Relaxed surfaces of IrNi16LiO18 (Cm)

Miller indices refer to the conventional cell with roughly a = 5.1 Å, b = 8.9 Å, c = 14.5 Å, beta = 90.0°. A slab's termination, or an adsorbate's site, needn't be the most stable one. Unless it was free, the lattice is the bulk crystal's, which may come from another functional.

A (134) slab (4 Ir, 4 Li, 64 Ni and 72 O atoms, net moment 2 μB), relaxed in r2SCAN+U with the first 72 atoms held:
144
Lattice="8.8982 0 0 -0.0066 17.7902 0 0 0 20.7363" pbc="T T F"
Li 2.977 14.715 8.03
O 1.465 1.499 8.105
O 4.438 1.506 8.096
O 7.409 1.506 8.109
Ni 2.959 3.006 8.122
Ni 5.923 3.006 8.119
Ni 8.892 3.006 8.121
O 1.476 4.454 8.097
O 4.442 4.456 8.098
O 7.408 4.455 8.097
Ni 2.96 5.959 8.114
Ni 5.926 5.96 8.114
Ni 8.892 5.96 8.114
O 1.478 7.41 8.093
O 4.443 7.409 8.093
O 7.41 7.41 8.092
Ni -0.003 8.914 8.11
Ni 2.962 8.915 8.108
Ni 5.927 8.914 8.11
O 1.48 10.362 8.085
O 4.446 10.362 8.085
O 7.412 10.369 8.09
Ni 2.964 11.876 8.096
Ni 5.939 11.868 8.11
Ni 8.887 11.867 8.109
O 1.45 13.31 8.096
O 4.479 13.309 8.097
O 7.413 13.341 8.053
Ni -0.004 14.761 8.054
Ni 5.93 14.763 8.051
O 1.437 16.338 8.089
O 4.496 16.34 8.115
Ni 2.963 17.739 8.083
Ni 5.944 17.753 8.062
Ir 8.884 17.782 8.084
O 7.433 16.31 8.156
O 2.961 11.853 10.15
Li 7.423 13.227 10.126
Ni 1.477 13.275 10.148
O 2.957 0.019 10.206
O 5.911 0.012 10.201
O 8.884 0.018 10.192
Ni 1.47 1.518 10.216
Ni 4.44 1.519 10.217
Ni 7.405 1.518 10.218
O 2.956 2.967 10.194
O 5.922 2.967 10.194
O 8.888 2.968 10.194
Ni 1.474 4.472 10.211
Ni 4.44 4.472 10.211
Ni 7.406 4.472 10.211
O 2.957 5.923 10.188
O 5.924 5.922 10.189
O 8.889 5.922 10.189
Ni 1.474 7.426 10.206
Ni 4.443 7.426 10.206
Ni 7.408 7.428 10.204
O 2.959 8.881 10.187
O 5.925 8.875 10.182
O 8.891 8.875 10.182
Ni 1.487 10.38 10.206
Ni 4.434 10.379 10.205
Ni 7.409 10.389 10.193
O 0.027 11.821 10.193
O 5.896 11.823 10.193
Ni 4.441 13.274 10.151
O 0.044 14.852 10.211
O 5.883 14.85 10.186
Ni 1.491 16.266 10.159
Ir 4.431 16.294 10.181
Ni 7.409 16.251 10.179
O 2.98 14.823 10.253
Ir 4.444 1.501 5.847
O 0.076 0.08 6.026
O 3.009 0.05 6.025
O 5.873 0.108 6
Ni 1.475 1.535 6.028
Ni 7.445 1.499 6.021
O 2.984 2.986 6.024
O 5.895 2.966 6.021
O 8.885 3 6.032
Ni 1.459 4.524 6.049
Ni 7.429 4.519 6.049
O 2.954 5.942 6.029
O 5.934 5.936 6.029
O 8.893 5.947 6.03
O 2.963 8.899 6.021
O 5.927 8.894 6.024
O 8.894 8.895 6.024
Ni 1.477 10.402 6.047
Ni 4.449 10.402 6.047
Ni 7.412 10.4 6.045
O 5.935 11.844 6.013
O 8.891 11.843 6.013
O 2.963 11.858 6.015
Ni 7.413 13.333 6.027
O 0.051 14.768 6.02
O 5.879 14.778 6.016
O 2.963 14.852 5.956
Li 7.436 16.108 6.015
Ni 1.473 16.202 6.017
Ni 4.449 16.197 6.044
Ni 4.443 4.543 6.055
Ni 1.479 7.465 6.05
Ni 4.444 7.466 6.051
Ni 7.41 7.463 6.05
Ni 1.496 13.332 6.052
Ni 4.434 13.332 6.052
Ni 5.922 8.885 12.246
Ni 8.889 8.881 12.246
Li 2.993 11.743 12.197
Ni 0.013 11.776 12.227
Ni 5.878 11.803 12.219
O 1.419 13.349 12.22
O 4.51 13.355 12.25
Ni 5.931 14.725 12.231
O 1.436 16.323 12.221
O 7.373 16.331 12.237
Ni 2.94 0.008 12.276
Ni 5.916 0.016 12.271
Ni 8.879 0.006 12.257
O 1.468 1.479 12.272
O 4.433 1.48 12.286
O 7.402 1.483 12.273
Ni 2.955 2.976 12.261
Ni 5.919 2.977 12.262
Ni 8.886 2.978 12.262
O 1.472 4.429 12.271
O 4.44 4.429 12.271
O 7.405 4.434 12.272
Ni 2.957 5.94 12.254
Ni 5.921 5.938 12.255
Ni 8.89 5.937 12.255
O 1.478 7.37 12.266
O 4.435 7.371 12.266
O 7.406 7.383 12.27
Ni 2.956 8.919 12.253
O 1.426 10.282 12.265
O 4.488 10.287 12.264
O 7.395 10.366 12.255
Ni 2.975 14.673 12.255
Ir 8.863 14.775 12.292
O 4.41 16.328 12.26
O 7.46 13.336 12.393

A (134) slab (4 Ir, 4 Li, 64 Ni and 72 O atoms, net moment 2 μB), relaxed in r2SCAN+U with the first 36 atoms held:
144
Lattice="8.8982 0 0 -0.0066 17.7902 0 0 0 20.7363" pbc="T T F"
O 7.46 13.336 5.845
Ir 8.863 14.775 5.946
Ni 2.94 0.008 5.962
Ni 5.916 0.016 5.968
Ni 8.879 0.006 5.981
O 1.468 1.479 5.966
O 4.433 1.48 5.952
O 7.402 1.483 5.965
Ni 2.955 2.976 5.977
Ni 5.919 2.977 5.977
Ni 8.886 2.978 5.977
O 1.472 4.429 5.967
O 4.44 4.429 5.967
O 7.405 4.434 5.966
Ni 2.957 5.94 5.984
Ni 5.921 5.938 5.984
Ni 8.89 5.937 5.984
O 1.478 7.37 5.972
O 4.435 7.371 5.972
O 7.406 7.383 5.968
Ni 2.956 8.919 5.985
Ni 5.922 8.885 5.992
Ni 8.889 8.881 5.992
O 1.426 10.282 5.974
O 4.488 10.287 5.974
O 7.395 10.366 5.983
Li 2.993 11.743 6.041
Ni 0.013 11.776 6.011
Ni 5.878 11.803 6.019
O 1.419 13.349 6.018
O 4.51 13.355 5.988
Ni 2.975 14.673 5.983
Ni 5.931 14.725 6.007
O 1.436 16.323 6.017
O 4.41 16.328 5.978
O 7.373 16.331 6.001
O 2.96 0.02 8.04
O 5.906 0.018 8.042
Ni 1.471 1.52 8.025
Ni 4.44 1.521 8.018
Ni 7.406 1.52 8.026
O 2.95 2.972 8.048
O 5.931 2.973 8.049
Ni 1.475 4.467 8.033
Ni 4.441 4.468 8.03
Ni 7.407 4.467 8.033
Ni 1.476 7.422 8.033
Ni 4.442 7.422 8.033
Ni 7.408 7.42 8.037
Ni 1.485 10.377 8.025
Ni 4.437 10.377 8.028
Ni 7.409 10.389 8.041
O 0.017 11.823 8.048
O 5.911 11.82 8.046
O 2.98 14.843 7.992
O 0.042 14.893 7.96
O 8.88 0.04 8.061
O 8.889 2.966 8.058
O 2.959 5.916 8.054
O 5.924 5.916 8.052
O 8.89 5.914 8.055
O 2.96 8.869 8.051
O 5.932 8.866 8.061
O 8.883 8.867 8.06
O 2.96 11.842 8.091
Li 7.418 13.208 8.081
Ni 1.482 13.268 8.07
Ni 4.444 13.276 8.051
O 5.888 14.867 8.057
Ni 1.498 16.287 8.066
Ir 4.43 16.299 8.059
Ni 7.4 16.275 8.058
O 4.441 1.51 10.065
Ni 2.978 3.004 10.136
Ni 5.912 2.999 10.141
O 4.445 4.452 10.149
Ni 2.959 5.959 10.139
Ni 5.929 5.957 10.14
Ni 8.893 5.957 10.139
O 1.478 7.402 10.139
O 4.444 7.402 10.142
O 7.411 7.4 10.143
Ni -0.004 8.909 10.136
Ni 2.962 8.912 10.136
Ni 5.928 8.908 10.137
O 1.478 10.357 10.142
O 4.448 10.356 10.142
O 7.412 10.363 10.137
Ni 2.966 11.869 10.133
Ni 5.939 11.865 10.125
Ni 8.888 11.862 10.128
O 1.449 13.324 10.122
O 4.477 13.311 10.125
O 7.444 16.325 10.109
Ir 0.002 0.012 10.179
O 1.484 1.498 10.167
O 7.415 1.507 10.174
Ni 8.894 3.018 10.156
O 1.487 4.447 10.156
O 7.4 4.446 10.157
O 7.424 13.352 10.166
Li 2.983 14.701 10.176
Ni 0.004 14.765 10.188
Ni 5.931 14.757 10.17
O 1.45 16.365 10.177
O 4.497 16.368 10.158
Ni 2.987 17.778 10.179
Ni 5.934 17.788 10.201
O 0.088 0.091 12.236
O 3.024 0.063 12.235
Ni 1.485 1.543 12.237
Ni 7.453 1.503 12.248
O 2.992 2.997 12.229
O 5.897 2.977 12.233
O 8.891 3.012 12.238
Ni 1.463 4.528 12.204
Ni 7.43 4.523 12.205
Ni 4.446 4.551 12.195
O 2.956 5.95 12.222
O 5.936 5.944 12.223
O 8.895 5.952 12.219
Ni 1.48 7.468 12.189
Ni 4.445 7.469 12.19
Ni 7.412 7.465 12.191
O -0.003 8.897 12.216
O 2.963 8.902 12.217
O 5.928 8.896 12.217
Ni 1.478 10.404 12.185
Ni 4.45 10.405 12.185
Ni 7.413 10.402 12.187
O -0.005 11.844 12.215
O 5.937 11.844 12.214
O 2.964 11.857 12.209
Ni 1.501 13.335 12.174
Ni 4.435 13.335 12.173
Ni 7.416 13.337 12.199
O 0.057 14.766 12.217
O 5.882 14.772 12.211
Li 7.436 16.105 12.207
Ni 1.481 16.202 12.227
Ni 4.452 16.192 12.202
O 5.876 0.12 12.256
O 2.966 14.845 12.284
Ir 4.45 1.511 12.393

A (134) slab with CO added as an adsorbate (1 C, 4 Ir, 4 Li, 64 Ni and 73 O atoms, net moment 2 μB), relaxed in r2SCAN+U with the first 36 atoms held:
146
Lattice="8.8982 0 0 -0.0066 17.7902 0 0 0 20.7363" pbc="T T F"
Ir 4.444 1.501 5.845
O 0.076 0.08 6.024
O 3.009 0.05 6.023
O 5.873 0.108 5.998
Ni 1.475 1.535 6.026
Ni 7.445 1.499 6.019
O 2.984 2.986 6.023
O 5.895 2.966 6.02
O 8.885 3 6.03
Ni 1.459 4.524 6.047
Ni 7.429 4.519 6.048
O 2.954 5.942 6.027
O 5.934 5.936 6.027
O 8.893 5.947 6.028
Ni 1.479 7.465 6.049
Ni 4.444 7.466 6.049
Ni 7.41 7.463 6.049
O 2.963 8.899 6.019
O 5.927 8.894 6.022
O 8.894 8.895 6.022
Ni 1.477 10.402 6.045
Ni 4.449 10.402 6.045
Ni 7.412 10.4 6.043
O 5.935 11.844 6.011
O 8.891 11.843 6.012
O 2.963 11.858 6.013
Ni 7.413 13.333 6.025
O 0.051 14.768 6.018
O 5.879 14.778 6.014
O 2.963 14.852 5.954
Li 7.436 16.108 6.013
Ni 1.473 16.202 6.016
Ni 4.449 16.197 6.042
Ni 4.443 4.543 6.054
Ni 1.496 13.332 6.051
Ni 4.434 13.332 6.05
Ni 5.93 17.777 8.05
Ir 8.895 0.003 8.076
O 1.481 1.492 8.091
O 7.409 1.501 8.084
Ni 2.977 2.998 8.11
Ni 5.907 2.993 8.106
Ni 8.891 3.014 8.098
O 1.486 4.443 8.092
O 4.443 4.448 8.095
O 7.396 4.442 8.091
Ni 2.958 5.957 8.103
Ni 5.927 5.956 8.103
Ni 8.891 5.956 8.103
O 1.476 7.401 8.098
O 4.442 7.401 8.096
O 7.41 7.399 8.095
Ni 2.961 8.913 8.099
Ni 5.925 8.91 8.099
Ni 8.894 8.91 8.1
O 1.479 10.355 8.088
O 4.445 10.358 8.091
O 7.409 10.362 8.095
Ni 2.961 11.873 8.101
Ni 5.938 11.866 8.108
Ni 8.887 11.862 8.101
O 1.448 13.319 8.113
O 4.473 13.309 8.105
O 7.416 13.344 8.06
Li 2.974 14.697 8.052
Ni -0.005 14.758 8.076
Ni 5.929 14.753 8.057
O 7.436 16.323 8.142
O 1.445 16.359 8.078
O 4.491 16.361 8.084
Ni 2.98 17.766 8.074
O 4.437 1.501 8.179
O 2.947 0.015 10.22
O 5.912 0.011 10.213
O 8.883 0.032 10.193
Ni 1.472 1.518 10.217
Ni 4.439 1.516 10.225
Ni 7.403 1.515 10.215
O 2.952 2.97 10.195
O 5.928 2.969 10.193
O 8.887 2.964 10.186
Ni 1.475 4.467 10.205
Ni 4.44 4.467 10.209
Ni 7.405 4.466 10.205
O 2.958 5.915 10.184
O 5.923 5.915 10.187
O 8.889 5.913 10.183
Ni 1.475 7.424 10.202
Ni 4.441 7.423 10.202
Ni 7.406 7.421 10.198
O 2.959 8.87 10.185
O 5.93 8.867 10.174
O 8.882 8.866 10.175
Ni 1.488 10.378 10.208
Ni 4.433 10.381 10.207
Ni 7.406 10.391 10.191
O 0.024 11.81 10.176
O 5.906 11.817 10.192
O 2.952 11.852 10.152
Li 7.447 13.227 10.173
Ni 1.461 13.285 10.175
Ni 4.443 13.274 10.184
O 5.876 14.873 10.168
Ni 7.413 16.248 10.188
Ni 1.476 16.262 10.194
Ir 4.425 16.302 10.179
O 2.976 14.848 10.255
O 0.024 14.852 10.332
Ni 8.89 5.939 12.249
Ni 5.923 8.879 12.24
Ni 8.887 8.881 12.241
Li 3.005 11.713 12.211
Ni 0.005 11.781 12.202
Ni 5.881 11.794 12.225
O 1.419 13.381 12.242
Ni 5.942 14.72 12.201
O 7.404 16.325 12.244
Ni 2.951 0.028 12.289
Ni 5.919 0.026 12.279
Ni 8.886 0.039 12.254
O 1.471 1.49 12.277
O 4.437 1.484 12.293
O 7.401 1.485 12.275
Ni 2.956 2.985 12.262
Ni 5.921 2.984 12.261
Ni 8.887 2.989 12.257
O 1.471 4.432 12.269
O 4.441 4.431 12.271
O 7.406 4.435 12.269
Ni 2.956 5.941 12.25
Ni 5.921 5.939 12.251
O 1.477 7.372 12.263
O 4.434 7.371 12.264
O 7.406 7.382 12.266
Ni 2.954 8.913 12.251
O 1.422 10.288 12.264
O 4.488 10.283 12.262
O 7.395 10.366 12.255
O 7.458 13.339 12.255
O 4.515 13.355 12.257
Ni 3.001 14.686 12.257
O 1.439 16.341 12.257
O 4.42 16.332 12.257
Ir 8.884 14.81 12.474
C 8.884 14.8 14.274
O 8.888 14.806 15.429

A (134) slab with CO added as an adsorbate (1 C, 4 Ir, 4 Li, 64 Ni and 73 O atoms), relaxed in r2SCAN+U with the first 36 atoms held:
146
Lattice="8.8982 0 0 -0.0066 17.7902 0 0 0 20.7363" pbc="T T F"
O 7.46 13.336 5.845
Ir 8.863 14.775 5.946
Ni 2.94 0.008 5.962
Ni 5.916 0.016 5.968
Ni 8.879 0.006 5.981
O 1.468 1.479 5.966
O 4.433 1.48 5.952
O 7.402 1.483 5.965
Ni 2.955 2.976 5.977
Ni 5.919 2.977 5.977
Ni 8.886 2.978 5.977
O 1.472 4.429 5.967
O 4.44 4.429 5.967
O 7.405 4.434 5.966
Ni 2.957 5.94 5.984
Ni 5.921 5.938 5.984
Ni 8.89 5.937 5.984
O 1.478 7.37 5.972
O 4.435 7.371 5.972
O 7.406 7.383 5.968
Ni 2.956 8.919 5.985
Ni 5.922 8.885 5.992
Ni 8.889 8.881 5.992
O 1.426 10.282 5.974
O 4.488 10.287 5.974
O 7.395 10.366 5.983
Li 2.993 11.743 6.041
Ni 0.013 11.776 6.011
Ni 5.878 11.803 6.019
O 1.419 13.349 6.018
O 4.51 13.355 5.988
Ni 2.975 14.673 5.983
Ni 5.931 14.725 6.007
O 1.436 16.323 6.017
O 4.41 16.328 5.978
O 7.373 16.331 6.001
O 0.057 14.901 7.949
Ni 1.469 1.52 8.025
Ni 4.442 1.524 8.03
Ni 7.409 1.519 8.025
Ni 1.475 4.468 8.032
Ni 4.441 4.471 8.03
Ni 7.407 4.467 8.032
O 5.925 5.915 8.049
Ni 1.475 7.423 8.032
Ni 4.442 7.422 8.033
Ni 7.408 7.421 8.036
Ni 1.485 10.377 8.025
Ni 4.436 10.376 8.028
Ni 7.408 10.388 8.041
O 0.017 11.823 8.047
O 5.91 11.818 8.046
O 2.983 14.844 7.99
O 2.977 0.037 8.052
O 5.896 0.032 8.053
O 8.882 0.039 8.052
O 2.962 2.961 8.057
O 5.92 2.962 8.057
O 8.889 2.969 8.052
O 2.957 5.915 8.051
O 8.89 5.914 8.051
O 2.96 8.868 8.05
O 5.932 8.865 8.06
O 8.883 8.867 8.059
O 2.96 11.841 8.09
Li 7.412 13.198 8.078
Ni 1.485 13.268 8.07
Ni 4.444 13.275 8.051
O 5.889 14.867 8.055
Ni 1.507 16.29 8.065
Ir 4.432 16.299 8.059
Ni 7.402 16.271 8.053
Ni 2.971 3.011 10.139
Ni 5.921 3.008 10.142
O 1.484 4.451 10.145
O 4.445 4.455 10.136
O 7.403 4.451 10.146
Ni 2.958 5.961 10.136
Ni 5.929 5.96 10.137
Ni 8.893 5.959 10.137
O 1.477 7.404 10.137
O 4.443 7.402 10.14
O 7.411 7.402 10.141
Ni 2.961 8.912 10.136
Ni 5.927 8.908 10.137
Ni 8.894 8.909 10.137
O 1.477 10.356 10.141
O 4.447 10.354 10.141
O 7.411 10.361 10.136
Ni 2.965 11.867 10.133
Ni 5.937 11.861 10.126
Ni 8.887 11.859 10.128
O 1.448 13.321 10.119
O 4.475 13.308 10.123
O 7.445 16.318 10.096
Ir 0.003 0.004 10.169
O 1.482 1.495 10.152
O 7.421 1.505 10.155
Ni 8.894 3.018 10.152
O 7.421 13.346 10.162
Li 2.98 14.698 10.181
Ni -0.003 14.754 10.184
Ni 5.929 14.753 10.171
O 1.45 16.358 10.168
O 4.498 16.364 10.151
Ni 2.985 17.768 10.184
Ni 5.941 17.779 10.202
O 4.446 1.514 10.288
O 3.01 0.038 12.217
O 0.088 0.072 12.227
O 5.899 0.09 12.234
Ni 1.473 1.532 12.221
Ni 7.455 1.485 12.227
O 2.967 3.005 12.198
O 5.92 2.987 12.198
O 8.889 3.012 12.227
Ni 1.459 4.528 12.2
Ni 7.432 4.522 12.201
Ni 4.445 4.551 12.18
O 2.954 5.95 12.217
O 5.936 5.944 12.218
O 8.894 5.954 12.215
Ni 1.479 7.467 12.189
Ni 4.444 7.467 12.19
Ni 7.411 7.464 12.191
O -0.004 8.896 12.216
O 2.963 8.901 12.216
O 5.927 8.895 12.216
Ni 1.477 10.403 12.186
Ni 4.449 10.403 12.186
Ni 7.412 10.401 12.188
O 5.936 11.841 12.213
O 8.892 11.841 12.214
O 2.963 11.854 12.209
Ni 1.5 13.333 12.173
Ni 4.434 13.333 12.174
Ni 7.414 13.336 12.198
O 0.054 14.762 12.211
O 5.883 14.765 12.208
Li 7.431 16.112 12.208
Ni 1.481 16.196 12.225
Ni 4.454 16.193 12.2
O 2.965 14.838 12.28
Ir 4.452 1.516 12.448
C 4.45 1.516 14.247
O 4.447 1.516 15.401

A (134) slab with H2O added as an adsorbate (2 H, 4 Ir, 4 Li, 64 Ni and 73 O atoms), relaxed in r2SCAN+U with the first 36 atoms held:
147
Lattice="8.8982 0 0 -0.0066 17.7902 0 0 0 20.7363" pbc="T T F"
O 7.46 13.336 5.845
Ir 8.863 14.775 5.946
Ni 2.94 0.008 5.962
Ni 5.916 0.016 5.968
Ni 8.879 0.006 5.981
O 1.468 1.479 5.966
O 4.433 1.48 5.952
O 7.402 1.483 5.965
Ni 2.955 2.976 5.977
Ni 5.919 2.977 5.977
Ni 8.886 2.978 5.977
O 1.472 4.429 5.967
O 4.44 4.429 5.967
O 7.405 4.434 5.966
Ni 2.957 5.94 5.984
Ni 5.921 5.938 5.984
Ni 8.89 5.937 5.984
O 1.478 7.37 5.972
O 4.435 7.371 5.972
O 7.406 7.383 5.968
Ni 2.956 8.919 5.985
Ni 5.922 8.885 5.992
Ni 8.889 8.881 5.992
O 1.426 10.282 5.974
O 4.488 10.287 5.974
O 7.395 10.366 5.983
Li 2.993 11.743 6.041
Ni 0.013 11.776 6.011
Ni 5.878 11.803 6.019
O 1.419 13.349 6.018
O 4.51 13.355 5.988
Ni 2.975 14.673 5.983
Ni 5.931 14.725 6.007
O 1.436 16.323 6.017
O 4.41 16.328 5.978
O 7.373 16.331 6.001
Ni 1.469 1.517 8.027
Ni 4.439 1.528 8.02
Ni 7.407 1.518 8.027
Ni 1.474 4.469 8.03
Ni 4.441 4.472 8.03
Ni 7.408 4.468 8.031
O 2.958 5.916 8.05
O 5.926 5.916 8.048
O 8.89 5.916 8.048
Ni 1.476 7.423 8.032
Ni 4.442 7.422 8.033
Ni 7.408 7.421 8.036
O 2.96 8.869 8.05
Ni 1.485 10.376 8.025
Ni 4.437 10.375 8.028
Ni 7.408 10.387 8.041
O 0.017 11.823 8.047
O 5.911 11.82 8.046
O 2.982 14.844 7.991
O 0.041 14.895 7.956
O 2.974 0.036 8.055
O 5.89 0.036 8.062
O 8.879 0.036 8.055
O 2.96 2.962 8.05
O 5.919 2.961 8.054
O 8.889 2.964 8.054
O 5.932 8.866 8.06
O 8.883 8.867 8.058
O 2.959 11.841 8.091
Li 7.416 13.198 8.083
Ni 1.482 13.266 8.069
Ni 4.444 13.275 8.052
O 5.887 14.868 8.056
Ni 1.501 16.285 8.067
Ir 4.431 16.302 8.061
Ni 7.398 16.273 8.057
Ni 2.963 3.027 10.135
Ni 5.928 3.018 10.143
O 1.476 4.457 10.136
O 4.447 4.462 10.134
O 7.412 4.453 10.138
Ni 2.961 5.961 10.138
Ni 5.929 5.959 10.139
Ni 8.893 5.961 10.136
O 1.478 7.405 10.136
O 4.444 7.404 10.138
O 7.411 7.403 10.14
Ni -0.004 8.907 10.137
Ni 2.962 8.91 10.137
Ni 5.928 8.906 10.138
O 1.477 10.355 10.142
O 4.448 10.355 10.141
O 7.411 10.362 10.136
Ni 2.965 11.863 10.134
Ni 5.938 11.86 10.127
Ni 8.888 11.857 10.128
O 1.448 13.319 10.121
O 4.476 13.308 10.125
O 7.441 16.318 10.102
Ir 0.005 0.003 10.175
O 1.488 1.484 10.156
O 7.413 1.491 10.162
Ni -0.002 3.017 10.151
O 7.423 13.347 10.164
Li 2.975 14.686 10.179
Ni 5.932 14.75 10.17
Ni 0.005 14.759 10.192
O 1.452 16.354 10.167
O 4.504 16.377 10.155
Ni 2.981 17.763 10.198
Ni 5.947 17.777 10.223
O 4.433 1.541 10.258
O 0.097 0.081 12.233
Ni 1.494 1.539 12.224
Ni 7.463 1.503 12.23
O 0 3.011 12.223
O 2.955 3.015 12.189
O 5.949 2.994 12.196
Ni 1.469 4.522 12.195
Ni 4.449 4.524 12.188
Ni 7.43 4.516 12.196
O 2.96 5.949 12.216
O 5.935 5.942 12.217
O -0.002 5.952 12.216
Ni 1.481 7.46 12.189
Ni 4.446 7.457 12.189
Ni 7.412 7.457 12.191
O -0.003 8.894 12.217
O 2.964 8.897 12.217
O 5.928 8.891 12.218
Ni 1.477 10.396 12.186
Ni 4.45 10.394 12.186
Ni 7.413 10.394 12.188
O 2.962 11.847 12.211
O 5.936 11.836 12.216
O 8.891 11.838 12.217
Ni 1.497 13.326 12.176
Ni 4.433 13.32 12.174
Ni 7.414 13.331 12.199
O 0.052 14.763 12.22
O 5.88 14.754 12.211
Li 7.42 16.119 12.189
Ni 1.483 16.2 12.223
Ni 4.442 16.17 12.193
O 5.925 0.065 12.311
Ir 4.462 1.493 12.324
O 2.959 14.82 12.287
O 3.003 17.775 12.264
H 5.365 0.47 14.255
O 4.647 1.125 14.403
H 3.865 0.593 14.616

A (134) slab with H2O added as an adsorbate (2 H, 4 Ir, 4 Li, 64 Ni and 73 O atoms, net moment 2 μB), relaxed in r2SCAN+U with the first 36 atoms held:
147
Lattice="8.8982 0 0 -0.0066 17.7902 0 0 0 20.7363" pbc="T T F"
O 7.46 13.336 5.845
Ir 8.863 14.775 5.946
Ni 2.94 0.008 5.962
Ni 5.916 0.016 5.968
Ni 8.879 0.006 5.981
O 1.468 1.479 5.966
O 4.433 1.48 5.952
O 7.402 1.483 5.965
Ni 2.955 2.976 5.977
Ni 5.919 2.977 5.977
Ni 8.886 2.978 5.977
O 1.472 4.429 5.967
O 4.44 4.429 5.967
O 7.405 4.434 5.966
Ni 2.957 5.94 5.984
Ni 5.921 5.938 5.984
Ni 8.89 5.937 5.984
O 1.478 7.37 5.972
O 4.435 7.371 5.972
O 7.406 7.383 5.968
Ni 2.956 8.919 5.985
Ni 5.922 8.885 5.992
Ni 8.889 8.881 5.992
O 1.426 10.282 5.974
O 4.488 10.287 5.974
O 7.395 10.366 5.983
Li 2.993 11.743 6.041
Ni 0.013 11.776 6.011
Ni 5.878 11.803 6.019
O 1.419 13.349 6.018
O 4.51 13.355 5.988
Ni 2.975 14.673 5.983
Ni 5.931 14.725 6.007
O 1.436 16.323 6.017
O 4.41 16.328 5.978
O 7.373 16.331 6.001
O 2.959 0.018 8.041
O 5.906 0.016 8.042
Ni 1.47 1.519 8.026
Ni 4.439 1.52 8.018
Ni 7.406 1.519 8.026
O 2.949 2.972 8.047
O 5.93 2.973 8.048
Ni 1.475 4.466 8.033
Ni 4.441 4.467 8.029
Ni 7.406 4.466 8.033
Ni 1.476 7.422 8.032
Ni 4.442 7.421 8.033
Ni 7.408 7.42 8.036
Ni 1.486 10.377 8.024
Ni 4.437 10.377 8.028
Ni 7.409 10.389 8.041
O 0.018 11.824 8.049
O 5.911 11.821 8.047
O 2.979 14.841 7.993
O 0.042 14.89 7.961
O 8.882 0.036 8.06
O 8.888 2.966 8.057
O 2.958 5.916 8.054
O 5.924 5.916 8.052
O 8.89 5.915 8.054
O 2.96 8.869 8.051
O 5.932 8.867 8.061
O 8.883 8.867 8.059
O 2.96 11.843 8.091
Li 7.421 13.21 8.081
Ni 1.482 13.271 8.07
Ni 4.444 13.277 8.052
O 5.888 14.867 8.057
Ni 1.496 16.286 8.073
Ir 4.429 16.298 8.059
Ni 7.401 16.273 8.059
O 4.441 1.51 10.062
Ni 2.977 3.004 10.135
Ni 5.912 3.001 10.139
O 4.444 4.454 10.149
Ni 2.959 5.958 10.138
Ni 5.928 5.957 10.139
Ni 8.893 5.957 10.138
O 1.478 7.403 10.139
O 4.444 7.402 10.141
O 7.411 7.401 10.143
Ni -0.004 8.908 10.135
Ni 2.962 8.911 10.135
Ni 5.928 8.908 10.136
O 1.478 10.358 10.141
O 4.449 10.356 10.142
O 7.412 10.364 10.136
Ni 2.968 11.869 10.133
Ni 5.94 11.864 10.124
Ni 8.889 11.862 10.125
O 1.455 13.328 10.127
O 4.475 13.312 10.129
O 7.442 16.325 10.11
Ni 5.937 -0.001 10.196
Ir 8.897 0.014 10.18
O 1.48 1.502 10.167
O 7.41 1.51 10.17
Ni 8.893 3.019 10.156
O 1.487 4.449 10.155
O 7.399 4.448 10.155
O 7.426 13.351 10.164
Li 2.976 14.719 10.183
Ni 0.01 14.771 10.203
Ni 5.932 14.756 10.169
O 1.447 16.361 10.2
O 4.492 16.359 10.161
Ni 2.981 17.775 10.18
O 0.071 0.106 12.231
O 3.035 0.073 12.222
Ni 1.482 1.545 12.241
Ni 7.448 1.508 12.245
O 2.99 2.999 12.228
O 5.901 2.983 12.233
O 8.89 3.016 12.237
Ni 1.462 4.528 12.204
Ni 7.429 4.523 12.205
Ni 4.445 4.552 12.194
O 2.955 5.95 12.222
O 5.935 5.945 12.223
O 8.894 5.953 12.219
Ni 1.48 7.465 12.189
Ni 4.445 7.466 12.19
Ni 7.411 7.463 12.191
O -0.004 8.896 12.217
O 2.964 8.9 12.217
O 5.928 8.895 12.217
Ni 1.479 10.397 12.184
Ni 4.451 10.4 12.184
Ni 7.414 10.398 12.186
O -0.003 11.839 12.216
O 5.938 11.84 12.214
O 2.963 11.852 12.213
Ni 1.497 13.321 12.165
Ni 4.445 13.328 12.176
Ni 7.415 13.333 12.195
O 0.044 14.748 12.233
O 5.888 14.774 12.212
Li 7.427 16.108 12.184
Ni 4.469 16.205 12.201
O 5.87 0.115 12.252
Ni 1.451 16.248 12.31
Ir 4.451 1.519 12.388
O 2.998 14.819 12.363
H 2.389 15.311 14.033
O 1.718 15.948 14.389
H 0.955 15.403 14.621
